Relaxed structures from a DFT study of these cases:
- the reaction C5H14NSi* + NH3 → SiMe3(NMe2) + NH2* at a full inhibitor layer of (dimethylamino)trimethylsilane (bound by SiMe3(NMe2) → SiC5H14N* + ½ H2; 1.9 per nm²) on bare Ru(0001)
- NH3 adsorbed on a full inhibitor layer of (dimethylamino)trimethylsilane (bound by SiMe3(NMe2) → SiC5H14N* + ½ H2; 1.9 per nm²) on bare Ru(0001)

They can include metastable forms and reference structures, such as a clean host or a free molecule. Learned potentials proposed many of the starting structures, and made any amorphous part.

A slab (C15H45N4Ru100Si3), relaxed in r2SCAN+rVV10 with the first 50 atoms held:
167
Lattice="13.485 0 0 -6.7425 11.6784 0 0 0 27.5" pbc="T T F"
Ru 0 1.557 6
Ru 2.697 1.557 6
Ru 5.394 1.557 6
Ru 8.091 1.557 6
Ru 10.788 1.557 6
Ru -1.349 3.893 6
Ru 1.348 3.893 6
Ru 4.045 3.893 6
Ru 6.742 3.893 6
Ru 9.439 3.893 6
Ru -2.697 6.229 6
Ru 0 6.229 6
Ru 2.697 6.229 6
Ru 5.394 6.229 6
Ru 8.091 6.229 6
Ru -4.046 8.564 6
Ru -1.349 8.564 6
Ru 1.348 8.564 6
Ru 4.045 8.564 6
Ru 6.742 8.564 6
Ru -5.394 10.9 6
Ru -2.697 10.9 6
Ru 0 10.9 6
Ru 2.697 10.9 6
Ru 5.394 10.9 6
Ru 1.348 0.779 8.126
Ru 4.045 0.779 8.126
Ru 6.742 0.779 8.126
Ru 9.439 0.779 8.126
Ru 12.136 0.779 8.126
Ru 0 3.114 8.126
Ru 2.697 3.114 8.126
Ru 5.394 3.114 8.126
Ru 8.091 3.114 8.126
Ru 10.788 3.114 8.126
Ru -1.349 5.45 8.126
Ru 1.348 5.45 8.126
Ru 4.045 5.45 8.126
Ru 6.742 5.45 8.126
Ru 9.439 5.45 8.126
Ru -2.697 7.786 8.126
Ru 0 7.786 8.126
Ru 2.697 7.786 8.126
Ru 5.394 7.786 8.126
Ru 8.091 7.786 8.126
Ru -4.046 10.121 8.126
Ru -1.349 10.121 8.126
Ru 1.348 10.121 8.126
Ru 4.045 10.121 8.126
Ru 6.742 10.121 8.126
Ru 2.695 1.561 10.239
Ru 5.398 1.566 10.247
Ru 4.045 3.893 10.248
Ru -2.69 6.22 10.247
Ru 0.001 6.229 10.249
Ru -1.344 8.563 10.238
Ru 4.044 8.565 10.248
Ru 6.738 8.562 10.24
Ru 5.385 10.897 10.247
Ru 0.011 1.572 10.256
Ru 8.095 1.558 10.253
Ru 10.783 1.56 10.255
Ru -1.34 3.888 10.251
Ru 1.346 3.888 10.258
Ru 6.742 3.901 10.252
Ru 9.44 3.889 10.254
Ru 2.697 6.226 10.258
Ru 5.401 6.229 10.257
Ru 8.074 6.23 10.256
Ru -4.06 8.564 10.25
Ru 1.345 8.569 10.258
Ru -5.387 10.912 10.25
Ru -2.69 10.887 10.251
Ru 0.009 10.883 10.256
Ru 2.689 10.896 10.251
Ru 1.294 0.784 12.337
Ru 4.037 0.794 12.28
Ru 6.73 0.788 12.303
Ru 9.448 0.805 12.294
Ru 12.136 0.76 12.3
Ru 2.721 3.116 12.294
Ru 5.358 3.118 12.281
Ru 8.111 3.092 12.293
Ru 10.762 3.108 12.293
Ru 4.024 5.44 12.292
Ru -1.325 5.476 12.283
Ru 1.354 5.475 12.292
Ru 9.458 5.456 12.301
Ru 8.119 7.733 12.338
Ru -2.675 7.786 12.28
Ru -0.008 7.764 12.295
Ru 2.72 7.767 12.29
Ru 5.378 7.804 12.294
Ru -4.044 10.12 12.336
Ru 4.061 10.089 12.282
Ru 6.736 10.103 12.283
Ru -1.317 10.166 12.338
Ru 0 3.161 12.409
Ru 6.701 5.428 12.408
Ru 1.395 10.093 12.411
C 0.08 0.333 14.093
C 9.106 6.902 14.098
C -1.09 11.436 14.096
H 12.425 0.548 14.18
H 6.408 0.637 14.184
H 9.492 5.809 14.183
H 4.746 0.228 14.53
H -3.518 7.452 14.532
N -4.044 10.119 14.51
H 6.868 10.991 14.527
N -0.044 3.205 14.762
H 6.555 3.258 14.785
H -1.808 4.358 14.791
N 6.678 5.362 14.761
H -4.768 9.495 14.846
H -3.14 9.803 14.845
N 1.459 10.108 14.764
H -4.221 11.058 14.847
H 3.336 11.066 14.794
H 8.702 0.497 14.873
H 11.398 2.612 14.87
H 8.208 3.884 14.868
H 1.788 4.263 14.948
H 4.694 4.664 14.892
H 0.338 5.272 14.898
H 4.849 6.424 14.945
H 1.466 7.993 14.949
H 3.063 8.749 14.9
H 3.051 2.077 14.963
H -1.059 7.985 14.955
H 6.114 8.606 14.964
C -1.435 3.42 15.219
C 7.182 4.047 15.216
C 2.337 11.208 15.222
Si 0.599 1.615 15.342
C 0.754 4.334 15.286
C 5.3 5.49 15.283
Si 7.736 6.709 15.345
C 2.042 8.854 15.288
Si -0.24 10.342 15.342
C 2.408 1.784 15.798
C 6.688 8.194 15.8
C -0.996 8.687 15.791
H 2.782 0.838 16.207
H -2.005 8.833 16.195
H 7.323 8.989 16.207
H -1.489 3.484 16.315
H 7.153 3.966 16.311
H 2.419 11.222 16.317
H 0.721 4.365 16.387
H 5.287 5.445 16.383
H 2.084 8.867 16.389
H 2.513 2.519 16.602
H 5.998 7.921 16.604
H -0.415 8.229 16.598
H 6.936 0.613 16.871
H 12.171 1.018 16.862
H 9.202 5.344 16.867
C -0.244 1.203 16.977
C 8.508 6.18 16.982
C -0.179 11.271 16.982
H 0.203 0.288 17.379
H 9.078 7.022 17.387
H -1.195 11.338 17.383
H -0.113 1.983 17.733
H 7.764 5.904 17.734
H 0.431 10.765 17.735

A slab (C15H45N4Ru100Si3), relaxed in r2SCAN+rVV10 with the first 50 atoms held:
167
Lattice="13.485 0 0 -6.7425 11.6784 0 0 0 27.5" pbc="T T F"
Ru 0 1.557 6
Ru 2.697 1.557 6
Ru 5.394 1.557 6
Ru 8.091 1.557 6
Ru 10.788 1.557 6
Ru -1.349 3.893 6
Ru 1.348 3.893 6
Ru 4.045 3.893 6
Ru 6.742 3.893 6
Ru 9.439 3.893 6
Ru -2.697 6.229 6
Ru 0 6.229 6
Ru 2.697 6.229 6
Ru 5.394 6.229 6
Ru 8.091 6.229 6
Ru -4.046 8.564 6
Ru -1.349 8.564 6
Ru 1.348 8.564 6
Ru 4.045 8.564 6
Ru 6.742 8.564 6
Ru -5.394 10.9 6
Ru -2.697 10.9 6
Ru 0 10.9 6
Ru 2.697 10.9 6
Ru 5.394 10.9 6
Ru 1.348 0.779 8.126
Ru 4.045 0.779 8.126
Ru 6.742 0.779 8.126
Ru 9.439 0.779 8.126
Ru 12.136 0.779 8.126
Ru 0 3.114 8.126
Ru 2.697 3.114 8.126
Ru 5.394 3.114 8.126
Ru 8.091 3.114 8.126
Ru 10.788 3.114 8.126
Ru -1.349 5.45 8.126
Ru 1.348 5.45 8.126
Ru 4.045 5.45 8.126
Ru 6.742 5.45 8.126
Ru 9.439 5.45 8.126
Ru -2.697 7.786 8.126
Ru 0 7.786 8.126
Ru 2.697 7.786 8.126
Ru 5.394 7.786 8.126
Ru 8.091 7.786 8.126
Ru -4.046 10.121 8.126
Ru -1.349 10.121 8.126
Ru 1.348 10.121 8.126
Ru 4.045 10.121 8.126
Ru 6.742 10.121 8.126
Ru 2.691 1.561 10.25
Ru 8.089 1.562 10.246
Ru 4.042 3.894 10.241
Ru -0.003 6.221 10.237
Ru -1.339 8.572 10.241
Ru 4.038 8.566 10.245
Ru 0.013 10.905 10.229
Ru 0.005 1.567 10.259
Ru 5.398 1.563 10.257
Ru 10.782 1.552 10.25
Ru -1.338 3.893 10.253
Ru 1.342 3.881 10.259
Ru 6.736 3.905 10.257
Ru 9.439 3.896 10.251
Ru -2.699 6.226 10.262
Ru 2.699 6.228 10.254
Ru 5.4 6.226 10.258
Ru 8.082 6.228 10.253
Ru -4.057 8.552 10.256
Ru 1.351 8.572 10.252
Ru 6.74 8.555 10.262
Ru -5.395 10.913 10.256
Ru -2.691 10.905 10.259
Ru 2.69 10.889 10.256
Ru 5.384 10.899 10.255
Ru 4.062 0.797 12.338
Ru 6.749 0.812 12.275
Ru 9.447 0.788 12.285
Ru 12.098 0.754 12.274
Ru 2.708 3.14 12.295
Ru 5.398 3.12 12.28
Ru 8.093 3.086 12.286
Ru 10.75 3.122 12.287
Ru 4.01 5.445 12.291
Ru 9.471 5.442 12.282
Ru -1.358 5.465 12.288
Ru 1.378 5.459 12.29
Ru 0.04 7.729 12.277
Ru -2.634 7.793 12.316
Ru 2.697 7.756 12.287
Ru 5.361 7.802 12.31
Ru -4.052 10.121 12.268
Ru -1.353 10.089 12.306
Ru 4.052 10.132 12.294
Ru 6.711 10.115 12.282
Ru 1.317 0.764 12.359
Ru -0.034 3.118 12.402
Ru 6.749 5.442 12.402
Ru 8.112 7.797 12.351
Ru 1.333 10.123 12.397
C -1.859 9.285 14.226
H -2.107 8.181 14.292
C 1.011 0.44 14.478
N 4.231 0.776 14.509
H 11.041 3.168 14.529
H 4.713 7.764 14.48
C 8.293 8.03 14.474
H 8.833 0.446 14.74
H 7.07 0.502 14.73
N -0.33 3.081 14.703
H 7.985 3.602 14.687
N 6.85 5.391 14.716
H -2.716 9.78 14.71
N 1.171 10.223 14.71
H -6.694 11.604 14.657
H 11.695 1.528 14.78
H 4.688 1.621 14.829
H 3.005 3.299 14.764
H -1.066 5.052 14.79
H 8.95 5.086 14.828
H -4.199 7.705 14.807
H 8.183 9.084 14.778
H -1.948 11.655 14.772
H 5.608 3.704 14.862
H 0.694 4.918 14.91
H 4.745 5.245 14.936
H 0.606 7.09 14.919
H 3.264 10.152 14.916
H -4.992 11.418 14.896
H 3.323 0.702 14.955
H 2.478 8.57 14.956
C 11.815 2.579 15.058
C 8.02 4.602 15.147
C 1.191 11.635 15.135
C -0.246 4.458 15.216
C 5.651 4.728 15.259
Si -0.334 9.36 15.313
C 2.388 9.605 15.282
Si 7.006 7.084 15.373
C 5.319 7.876 15.397
Si 0.922 2.006 15.453
H 5.435 8.951 15.567
C 2.482 3.02 15.689
C 0.184 7.63 15.773
H 11.622 2.695 16.134
H -0.707 7.089 16.105
H 7.936 0.049 16.23
H 2.235 3.951 16.206
H 8.032 4.478 16.239
H 4.711 7.462 16.208
H 3.177 2.481 16.34
H -0.334 4.486 16.314
H 5.681 4.68 16.358
H 2.379 9.647 16.383
H 0.916 7.619 16.584
H -1.177 11.236 16.819
C -0.821 10.209 16.925
H -0.512 0.979 17.249
C 0.357 1.64 17.215
C 7.487 6.912 17.19
H 8.521 6.585 17.321
H -1.635 9.626 17.367
H 0.003 10.222 17.644
H 1.172 1.128 17.736
H 7.4 7.9 17.652
H 0.124 2.539 17.793
H 6.841 6.236 17.757

A slab (C15H42N3Ru100Si3), relaxed in r2SCAN+rVV10 with the first 50 atoms held:
163
Lattice="13.485 0 0 -6.7425 11.6784 0 0 0 27.5" pbc="T T F"
Ru 0 1.557 6
Ru 2.697 1.557 6
Ru 5.394 1.557 6
Ru 8.091 1.557 6
Ru 10.788 1.557 6
Ru -1.349 3.893 6
Ru 1.348 3.893 6
Ru 4.045 3.893 6
Ru 6.742 3.893 6
Ru 9.439 3.893 6
Ru -2.697 6.229 6
Ru 0 6.229 6
Ru 2.697 6.229 6
Ru 5.394 6.229 6
Ru 8.091 6.229 6
Ru -4.046 8.564 6
Ru -1.349 8.564 6
Ru 1.348 8.564 6
Ru 4.045 8.564 6
Ru 6.742 8.564 6
Ru -5.394 10.9 6
Ru -2.697 10.9 6
Ru 0 10.9 6
Ru 2.697 10.9 6
Ru 5.394 10.9 6
Ru 1.348 0.779 8.126
Ru 4.045 0.779 8.126
Ru 6.742 0.779 8.126
Ru 9.439 0.779 8.126
Ru 12.136 0.779 8.126
Ru 0 3.114 8.126
Ru 2.697 3.114 8.126
Ru 5.394 3.114 8.126
Ru 8.091 3.114 8.126
Ru 10.788 3.114 8.126
Ru -1.349 5.45 8.126
Ru 1.348 5.45 8.126
Ru 4.045 5.45 8.126
Ru 6.742 5.45 8.126
Ru 9.439 5.45 8.126
Ru -2.697 7.786 8.126
Ru 0 7.786 8.126
Ru 2.697 7.786 8.126
Ru 5.394 7.786 8.126
Ru 8.091 7.786 8.126
Ru -4.046 10.121 8.126
Ru -1.349 10.121 8.126
Ru 1.348 10.121 8.126
Ru 4.045 10.121 8.126
Ru 6.742 10.121 8.126
Ru 2.695 1.565 10.239
Ru 5.398 1.569 10.246
Ru 4.046 3.892 10.249
Ru -2.688 6.22 10.246
Ru -0.001 6.228 10.25
Ru -1.339 8.56 10.239
Ru 4.045 8.566 10.249
Ru 6.735 8.559 10.24
Ru 5.384 10.896 10.245
Ru 0.008 1.568 10.251
Ru 8.095 1.559 10.251
Ru 10.783 1.56 10.252
Ru -1.338 3.888 10.254
Ru 1.347 3.885 10.261
Ru 6.742 3.903 10.255
Ru 9.44 3.888 10.251
Ru 2.697 6.227 10.257
Ru 5.402 6.231 10.261
Ru 8.078 6.23 10.251
Ru -4.059 8.57 10.253
Ru 1.342 8.569 10.261
Ru -5.382 10.909 10.253
Ru -2.696 10.884 10.253
Ru 0.007 10.887 10.252
Ru 2.688 10.895 10.254
Ru 1.307 0.757 12.338
Ru 4.036 0.77 12.296
Ru 6.723 0.797 12.299
Ru 9.448 0.805 12.293
Ru 12.131 0.75 12.297
Ru 2.721 3.12 12.294
Ru 5.361 3.128 12.286
Ru 8.111 3.092 12.293
Ru 10.761 3.109 12.292
Ru 4.026 5.442 12.294
Ru -1.317 5.468 12.286
Ru 1.356 5.473 12.294
Ru 9.468 5.456 12.297
Ru -2.696 7.798 12.299
Ru -0.005 7.76 12.294
Ru 2.715 7.767 12.292
Ru 5.373 7.804 12.293
Ru 8.135 7.758 12.338
Ru -4.045 10.12 12.3
Ru 4.051 10.088 12.285
Ru 6.758 10.113 12.299
Ru -1.347 10.168 12.34
Ru 0.005 3.15 12.41
Ru 6.708 5.438 12.409
Ru 1.383 10.094 12.41
C 0.052 0.253 14.044
C 9.198 6.922 14.044
C -1.148 11.502 14.046
H 12.401 0.479 14.161
H 6.358 0.695 14.164
H 9.568 5.824 14.162
H 4.676 0.272 14.481
H -3.438 7.492 14.479
H 6.866 10.911 14.479
N 6.73 5.446 14.749
N 1.368 10.11 14.75
N 0.003 3.128 14.75
H 6.552 3.347 14.831
H -1.728 4.329 14.831
H 3.27 11.015 14.831
H 8.665 0.484 14.87
H 3.056 2.056 14.927
H 11.432 2.589 14.868
H 8.223 3.932 14.87
H 4.728 4.81 14.934
H 0.45 5.18 14.935
H -1.082 7.993 14.924
H 6.135 8.627 14.927
H 2.927 8.701 14.934
H 1.868 4.125 14.955
H 4.935 6.566 14.952
H 1.306 7.995 14.956
C -1.376 3.37 15.23
C 7.207 4.13 15.229
C 2.264 11.186 15.23
Si 0.628 1.509 15.296
C 0.837 4.221 15.297
C 5.366 5.625 15.296
Si 7.821 6.795 15.295
C 1.902 8.842 15.298
Si -0.347 10.373 15.294
C 2.446 1.593 15.706
C 6.842 8.329 15.707
C -1.178 8.753 15.705
H 2.8 0.563 15.827
H -2.247 8.957 15.83
H 7.558 9.15 15.827
H -1.415 3.407 16.326
H 7.194 4.078 16.326
H 2.315 11.2 16.327
H 0.809 4.224 16.398
H 5.377 5.601 16.397
H 1.919 8.866 16.398
H -0.798 8.353 16.65
H 2.605 2.118 16.653
H 6.308 8.205 16.654
H 6.841 0.642 16.826
H 12.199 0.925 16.821
H 9.282 5.427 16.821
C -0.211 1.085 16.928
C 8.607 6.279 16.928
C -0.297 11.307 16.929
H 0.222 0.152 17.302
H 9.199 7.12 17.301
H -1.322 11.394 17.304
H -0.054 1.846 17.697
H 7.869 6.036 17.698
H 0.285 10.79 17.697

A slab (C15H42N3Ru100Si3), relaxed in r2SCAN+rVV10 with the first 50 atoms held:
163
Lattice="13.485 0 0 -6.7425 11.6784 0 0 0 27.5" pbc="T T F"
Ru 0 1.557 6
Ru 2.697 1.557 6
Ru 5.394 1.557 6
Ru 8.091 1.557 6
Ru 10.788 1.557 6
Ru -1.349 3.893 6
Ru 1.348 3.893 6
Ru 4.045 3.893 6
Ru 6.742 3.893 6
Ru 9.439 3.893 6
Ru -2.697 6.229 6
Ru 0 6.229 6
Ru 2.697 6.229 6
Ru 5.394 6.229 6
Ru 8.091 6.229 6
Ru -4.046 8.564 6
Ru -1.349 8.564 6
Ru 1.348 8.564 6
Ru 4.045 8.564 6
Ru 6.742 8.564 6
Ru -5.394 10.9 6
Ru -2.697 10.9 6
Ru 0 10.9 6
Ru 2.697 10.9 6
Ru 5.394 10.9 6
Ru 1.348 0.779 8.126
Ru 4.045 0.779 8.126
Ru 6.742 0.779 8.126
Ru 9.439 0.779 8.126
Ru 12.136 0.779 8.126
Ru 0 3.114 8.126
Ru 2.697 3.114 8.126
Ru 5.394 3.114 8.126
Ru 8.091 3.114 8.126
Ru 10.788 3.114 8.126
Ru -1.349 5.45 8.126
Ru 1.348 5.45 8.126
Ru 4.045 5.45 8.126
Ru 6.742 5.45 8.126
Ru 9.439 5.45 8.126
Ru -2.697 7.786 8.126
Ru 0 7.786 8.126
Ru 2.697 7.786 8.126
Ru 5.394 7.786 8.126
Ru 8.091 7.786 8.126
Ru -4.046 10.121 8.126
Ru -1.349 10.121 8.126
Ru 1.348 10.121 8.126
Ru 4.045 10.121 8.126
Ru 6.742 10.121 8.126
Ru 2.694 1.565 10.24
Ru 5.398 1.569 10.245
Ru 8.095 1.559 10.25
Ru 4.046 3.892 10.249
Ru 9.44 3.888 10.25
Ru -2.687 6.22 10.246
Ru -0.001 6.228 10.25
Ru -1.339 8.561 10.24
Ru 4.044 8.567 10.249
Ru 6.735 8.559 10.241
Ru 5.384 10.895 10.245
Ru 0.008 1.568 10.251
Ru 10.783 1.56 10.252
Ru -1.338 3.887 10.254
Ru 1.348 3.885 10.261
Ru 6.742 3.903 10.255
Ru 2.697 6.227 10.257
Ru 5.402 6.232 10.261
Ru 8.078 6.23 10.251
Ru -4.058 8.57 10.253
Ru 1.342 8.569 10.261
Ru -5.382 10.908 10.252
Ru -2.696 10.885 10.253
Ru 0.006 10.887 10.252
Ru 2.688 10.895 10.254
Ru 12.129 0.749 12.296
Ru 1.306 0.756 12.338
Ru 4.038 0.771 12.298
Ru 6.723 0.799 12.297
Ru 9.447 0.805 12.293
Ru 2.722 3.119 12.294
Ru 5.362 3.13 12.286
Ru 8.112 3.093 12.294
Ru 10.761 3.108 12.293
Ru 4.027 5.443 12.294
Ru -1.316 5.466 12.287
Ru 1.356 5.472 12.294
Ru 9.47 5.456 12.296
Ru -2.695 7.797 12.3
Ru -0.005 7.761 12.295
Ru 2.715 7.767 12.293
Ru 5.373 7.805 12.294
Ru 8.136 7.758 12.339
Ru -4.045 10.12 12.299
Ru 4.049 10.088 12.286
Ru 6.757 10.113 12.301
Ru -1.346 10.169 12.339
Ru 0.009 3.147 12.41
Ru 6.709 5.441 12.409
Ru 1.379 10.094 12.41
C 0.042 0.239 14.038
C 9.213 6.917 14.04
C -1.155 11.52 14.038
H 12.391 0.471 14.157
H 6.357 0.71 14.158
H 9.58 5.818 14.158
H 4.671 0.296 14.473
H -3.42 7.484 14.473
H 6.85 10.895 14.47
N 0.02 3.112 14.751
H 6.531 3.365 14.828
H -1.693 4.339 14.834
N 6.735 5.462 14.751
N 1.347 10.104 14.751
H 3.264 10.977 14.832
H 8.679 0.468 14.873
H 3.059 1.998 14.947
H 11.441 2.604 14.873
H 8.208 3.93 14.87
H 4.725 4.852 14.945
H 0.499 5.157 14.943
H -1.135 8.027 14.946
H 6.18 8.648 14.948
H 2.88 8.669 14.945
H 1.901 4.08 14.954
H 4.955 6.605 14.956
H 1.248 7.991 14.954
C -1.355 3.376 15.233
C 7.195 4.139 15.229
C 2.261 11.164 15.232
Si 0.622 1.484 15.296
C 0.873 4.19 15.3
C 5.375 5.66 15.302
Si 7.844 6.797 15.298
C 1.855 8.827 15.301
Si -0.365 10.395 15.296
C 2.439 1.532 15.717
C 6.894 8.345 15.718
C -1.23 8.797 15.716
H 2.774 0.494 15.821
H -2.297 9.024 15.819
H 7.624 9.156 15.821
H -1.392 3.414 16.33
H 7.18 4.085 16.326
H 2.313 11.177 16.329
H 0.849 4.188 16.401
H 5.39 5.64 16.402
H 1.864 8.849 16.402
H 2.603 2.037 16.674
H 6.374 8.234 16.675
H -0.874 8.402 16.673
H 6.85 0.671 16.809
H 12.178 0.917 16.81
H 9.299 5.41 16.812
C -0.231 1.069 16.923
C 8.628 6.264 16.925
C -0.298 11.341 16.923
H 0.194 0.134 17.3
H 9.225 7.1 17.303
H -1.32 11.44 17.3
H -0.073 1.83 17.692
H 7.889 6.02 17.693
H 0.283 10.824 17.692

A slab (C10H30N3Ru100Si2), relaxed in r2SCAN+rVV10 with the first 50 atoms held:
145
Lattice="13.485 0 0 -6.7425 11.6784 0 0 0 27.5" pbc="T T F"
Ru 0 1.557 6
Ru 2.697 1.557 6
Ru 5.394 1.557 6
Ru 8.091 1.557 6
Ru 10.788 1.557 6
Ru -1.349 3.893 6
Ru 1.348 3.893 6
Ru 4.045 3.893 6
Ru 6.742 3.893 6
Ru 9.439 3.893 6
Ru -2.697 6.229 6
Ru 0 6.229 6
Ru 2.697 6.229 6
Ru 5.394 6.229 6
Ru 8.091 6.229 6
Ru -4.046 8.564 6
Ru -1.349 8.564 6
Ru 1.348 8.564 6
Ru 4.045 8.564 6
Ru 6.742 8.564 6
Ru -5.394 10.9 6
Ru -2.697 10.9 6
Ru 0 10.9 6
Ru 2.697 10.9 6
Ru 5.394 10.9 6
Ru 1.348 0.779 8.126
Ru 4.045 0.779 8.126
Ru 6.742 0.779 8.126
Ru 9.439 0.779 8.126
Ru 12.136 0.779 8.126
Ru 0 3.114 8.126
Ru 2.697 3.114 8.126
Ru 5.394 3.114 8.126
Ru 8.091 3.114 8.126
Ru 10.788 3.114 8.126
Ru -1.349 5.45 8.126
Ru 1.348 5.45 8.126
Ru 4.045 5.45 8.126
Ru 6.742 5.45 8.126
Ru 9.439 5.45 8.126
Ru -2.697 7.786 8.126
Ru 0 7.786 8.126
Ru 2.697 7.786 8.126
Ru 5.394 7.786 8.126
Ru 8.091 7.786 8.126
Ru -4.046 10.121 8.126
Ru -1.349 10.121 8.126
Ru 1.348 10.121 8.126
Ru 4.045 10.121 8.126
Ru 6.742 10.121 8.126
Ru 2.695 1.559 10.223
Ru 5.403 1.552 10.25
Ru 10.783 1.56 10.246
Ru 4.047 3.897 10.244
Ru 9.44 3.88 10.247
Ru -2.687 6.214 10.246
Ru 1.347 8.563 10.249
Ru 6.738 8.56 10.241
Ru -2.695 10.888 10.245
Ru 0.009 10.894 10.243
Ru 2.698 10.896 10.25
Ru 5.386 10.892 10.247
Ru 0.008 1.57 10.25
Ru 8.088 1.554 10.261
Ru -1.338 3.882 10.255
Ru 1.345 3.887 10.257
Ru 6.746 3.904 10.258
Ru -0.002 6.228 10.251
Ru 2.698 6.225 10.257
Ru 5.399 6.231 10.262
Ru 8.076 6.229 10.255
Ru -4.068 8.574 10.254
Ru -1.333 8.57 10.26
Ru 4.047 8.563 10.257
Ru -5.388 10.901 10.251
Ru 12.131 0.747 12.295
Ru 1.305 0.766 12.328
Ru 4.046 0.829 12.269
Ru 6.743 0.786 12.298
Ru 9.427 0.774 12.302
Ru 2.728 3.112 12.286
Ru 5.376 3.088 12.286
Ru 8.098 3.07 12.299
Ru 10.765 3.1 12.292
Ru 4.025 5.445 12.294
Ru 9.466 5.442 12.295
Ru -1.318 5.45 12.285
Ru 1.35 5.473 12.295
Ru -2.689 7.744 12.272
Ru 8.127 7.739 12.344
Ru 0.025 7.772 12.31
Ru 2.7 7.785 12.306
Ru 5.379 7.803 12.296
Ru 1.351 10.118 12.302
Ru 4.016 10.092 12.302
Ru 6.763 10.117 12.302
Ru 0.02 3.135 12.414
Ru 6.707 5.446 12.407
Ru -3.973 10.136 12.363
Ru -1.37 10.125 12.368
C 0.045 0.208 14.017
C 9.188 6.89 14.049
N -2.674 10.156 14.036
H 12.394 0.433 14.155
H 9.538 5.787 14.168
H 6.862 10.857 14.437
H -3.431 7.431 14.487
H -2.609 10.999 14.597
N 0.064 3.085 14.738
N 6.715 5.436 14.732
H -2.618 9.362 14.665
H 6.535 3.331 14.814
H -1.609 4.363 14.849
H 3.105 1.801 14.92
H 11.472 2.639 14.883
H 8.205 3.917 14.852
H 1.978 3.99 14.928
H 4.71 4.803 14.908
H 0.615 5.118 14.92
H 4.92 6.56 14.942
H 6.121 8.615 14.929
C -1.298 3.388 15.237
C 7.189 4.115 15.21
Si 0.635 1.441 15.288
C 0.956 4.139 15.277
C 5.348 5.615 15.276
Si 7.805 6.778 15.298
C 2.45 1.44 15.717
C 6.843 8.323 15.696
H 7.566 9.14 15.789
H 2.72 0.399 15.929
H -1.32 3.42 16.334
H 7.178 4.063 16.306
H 0.937 4.143 16.377
H 5.356 5.581 16.376
H 2.636 2.018 16.627
H 6.325 8.219 16.654
H 12.169 0.926 16.789
H 9.246 5.406 16.84
C -0.237 1.043 16.905
C 8.566 6.255 16.937
H 0.156 0.092 17.276
H 9.144 7.096 17.331
H -0.055 1.793 17.68
H 7.812 6.003 17.689
